Relaxed structures: P63/mmc Tc(0001) on R-3c LaAlO3(0001)

8 cells of Tc(0001) on 2 of LaAlO3(0001), with [11-20] along [2-1-10]; the film is strained by −2.1% and −2.1% in the plane and +1.6% along its normal. The learned potential PET-MAD placed the film on the substrate, for up to three pairs of terminations. DFT then relaxed up to 6 Å on each side of the interface, with the rest of the substrate held and the rest of the film rigid, and the same atoms of each slab alone.

The interface (Al18La18O54Tc48), relaxed in r2SCAN+rVV10:
138
Lattice="-2.6748 4.6329 0 -8.0244 -4.6329 0 0 0 46.08" pbc="T T F"
O -5.95 2.6 6.602
La -5.327 -2.929 6.863
O -6.594 -0.942 7.027
O -9.304 -0.268 7.166
Al -8.057 -1.295 8.043
Al -5.385 3.041 8.141
O -2.523 -0.035 8.939
O -6.782 -2.535 9.001
O -9.333 -2.216 9.026
La -10.658 -0.005 9.02
O -4.114 2.171 8.996
O -4.148 -2.184 9.063
La -5.385 -0.006 9.107
O -7.773 -0.012 9.275
Al -2.652 1.532 9.994
Al -5.378 -3.07 10.186
La -8.071 -1.582 11.236
O -5.556 -1.486 11.189
O -3.944 0.643 11.178
O -1.303 0.866 11.219
O -2.798 3.088 11.179
La -2.634 -1.514 11.278
O -9.307 0.681 11.264
O -6.605 1.007 11.292
Al -5.362 0.017 12.309
Al 0 0.002 12.3
O -7.874 -3.089 13.398
La -5.35 -3.089 13.398
O -9.437 -0.902 13.398
O -4.087 -0.902 13.398
O -6.762 -0.642 13.398
O -1.413 -0.642 13.398
O -5.199 1.544 13.398
La -2.675 1.544 13.398
Al -8.024 -1.544 14.487
Al -2.675 -1.544 14.487
O -6.612 -2.186 15.576
O -8.175 0 15.576
La -5.35 0 15.576
O -2.825 0 15.576
La 0 0 15.576
O -6.612 2.186 15.576
O -1.262 2.186 15.576
O -3.937 2.447 15.576
Al -5.35 -3.089 16.665
Al -2.675 1.544 16.665
O -6.762 -3.73 17.754
La -8.024 -1.544 17.754
O -5.199 -1.544 17.754
La -2.675 -1.544 17.754
O -6.762 0.642 17.754
O -1.413 0.642 17.754
O -4.087 0.902 17.754
O -2.524 3.089 17.754
Al -5.35 0 18.843
Al 0 0 18.843
O -8.175 -3.089 19.931
La -5.35 -3.089 19.931
O -6.612 -0.902 19.931
O -9.287 -0.642 19.931
O -3.937 -0.642 19.931
O -5.5 1.544 19.931
La -2.675 1.544 19.931
O -3.937 3.73 19.931
Al -8.03 -1.533 21.027
Al -5.339 3.079 21.043
La -7.995 -4.602 22.093
O -6.74 -2.371 22.136
O -7.924 0.025 22.105
La -5.373 -0.026 22.078
O -2.462 -0.028 22.131
O -4.101 2.097 22.089
O -1.407 2.439 22.083
O -4.088 -2.173 22.167
Al -2.648 1.526 23.146
Al -5.38 -3.071 23.293
O -9.38 0.671 24.241
O -6.628 0.811 24.235
O -2.913 3.08 24.152
La -7.993 -1.473 24.313
O -3.874 0.536 24.291
O -1.196 1.018 24.32
O -5.475 -1.516 24.429
La -5.381 3.014 24.353
Al -5.378 0.076 25.263
Al -2.645 4.51 25.262
O -9.403 -1.031 26.241
O -5.1 1.447 26.343
La -2.671 1.574 26.291
O -1.368 -0.537 26.353
Tc -9.234 -0.72 28.356
Tc -1.278 -0.665 28.535
Tc -5.293 1.589 28.471
Tc -5.286 -3.021 28.573
Tc -6.616 -0.74 28.59
Tc -7.92 -3.045 28.672
Tc -3.962 -0.739 28.667
Tc -2.602 1.635 28.837
Tc -6.594 0.843 30.65
Tc -7.949 -1.465 30.669
Tc -5.271 -1.491 30.702
Tc -9.258 0.825 30.657
Tc -3.972 0.831 30.743
Tc -5.25 3.136 30.659
Tc -2.58 3.217 30.701
Tc -1.232 0.817 30.781
Tc -7.939 -3.019 32.998
Tc -5.277 -3.024 33.006
Tc -9.283 -0.711 33.04
Tc -6.613 -0.714 33.004
Tc -3.939 -0.711 33.006
Tc -1.272 -0.717 33.025
Tc -5.289 1.601 33.03
Tc -2.604 1.609 33.015
Tc -6.611 -3.797 35.155
Tc -7.948 -1.481 35.155
Tc -5.273 -1.481 35.155
Tc -2.598 -1.481 35.155
Tc -6.611 0.836 35.155
Tc -3.936 0.836 35.155
Tc -1.261 0.836 35.155
Tc -2.598 3.152 35.155
Tc -7.946 -3.024 37.385
Tc -5.271 -3.024 37.385
Tc -9.283 -0.707 37.385
Tc -6.608 -0.707 37.385
Tc -3.933 -0.707 37.385
Tc -1.258 -0.707 37.385
Tc -5.271 1.609 37.385
Tc -2.596 1.609 37.385
Tc -6.608 -3.793 39.534
Tc -7.945 -1.476 39.534
Tc -5.27 -1.476 39.534
Tc -2.596 -1.476 39.534
Tc -6.608 0.84 39.534
Tc -3.933 0.84 39.534
Tc -1.258 0.84 39.534
Tc -2.596 3.157 39.534

The strained slab of P63/mmc Tc(0001) alone (Tc48), relaxed in r2SCAN+rVV10:
48
Lattice="-2.6748 4.6329 0 -8.0244 -4.6329 0 0 0 24" pbc="T T F"
Tc -7.965 -3.048 6.565
Tc -5.29 -3.048 6.565
Tc -9.303 -0.731 6.565
Tc -6.628 -0.731 6.565
Tc -3.953 -0.731 6.565
Tc -1.278 -0.731 6.565
Tc -5.29 1.585 6.565
Tc -2.616 1.585 6.565
Tc -6.623 -3.817 8.619
Tc -7.96 -1.5 8.619
Tc -5.285 -1.5 8.619
Tc -2.61 -1.5 8.619
Tc -6.623 0.816 8.619
Tc -3.948 0.816 8.619
Tc -1.273 0.816 8.619
Tc -2.61 3.132 8.619
Tc -7.986 -3.059 10.964
Tc -5.311 -3.06 10.964
Tc -9.323 -0.743 10.964
Tc -6.648 -0.743 10.965
Tc -3.974 -0.743 10.964
Tc -1.299 -0.743 10.964
Tc -5.311 1.573 10.964
Tc -2.636 1.573 10.964
Tc -6.646 -3.83 13.095
Tc -7.983 -1.514 13.095
Tc -5.308 -1.514 13.095
Tc -2.633 -1.514 13.095
Tc -6.646 0.803 13.095
Tc -3.971 0.803 13.095
Tc -1.296 0.803 13.095
Tc -2.633 3.119 13.095
Tc -7.981 -3.057 15.325
Tc -5.306 -3.057 15.325
Tc -9.318 -0.74 15.325
Tc -6.643 -0.74 15.325
Tc -3.968 -0.74 15.325
Tc -1.294 -0.74 15.325
Tc -5.306 1.576 15.325
Tc -2.631 1.576 15.325
Tc -6.643 -3.825 17.474
Tc -7.98 -1.509 17.474
Tc -5.306 -1.509 17.474
Tc -2.631 -1.509 17.474
Tc -6.643 0.808 17.474
Tc -3.968 0.808 17.474
Tc -1.293 0.808 17.474
Tc -2.631 3.124 17.474
